Relaxed structures: Ni3Sn4 with Co on 3 of 9 Ni sites and In on 5 of 12 Sn sites

The cell and atoms relaxed within their starting symmetry. The learned potential PET-MAD chose the sites of any additives.

The crystal (Co3In5Ni6Sn7), relaxed in r2SCAN:
21
Lattice="6.6418 -0.0872 -0.0938 1.54 6.9096 0.0028 2.3654 1.7654 8.133" pbc="T T T"
Ni 8.186 6.816 -0.05
Ni 0.824 2.409 0.765
In 5.258 3.968 0.779
Sn 2.35 0.331 1.105
Sn 1.652 4.831 1.55
In 5.414 1.112 1.872
Ni 3.187 2.768 1.904
Ni 3.973 5.152 2.696
In 7.771 2.254 3.439
Ni 4.906 7.565 3.476
Sn 6.354 5.412 3.69
Sn 4.189 3.072 4.293
Sn 2.843 6.392 4.564
Co 7.267 7.816 4.649
Ni 6.518 3.458 5.368
Co 7.464 5.907 6.094
In 5.127 7.491 6.23
Sn 8.877 3.649 6.421
Sn 8.182 8.392 7.05
Co 9.592 6.167 7.157
In 5.258 4.648 7.279
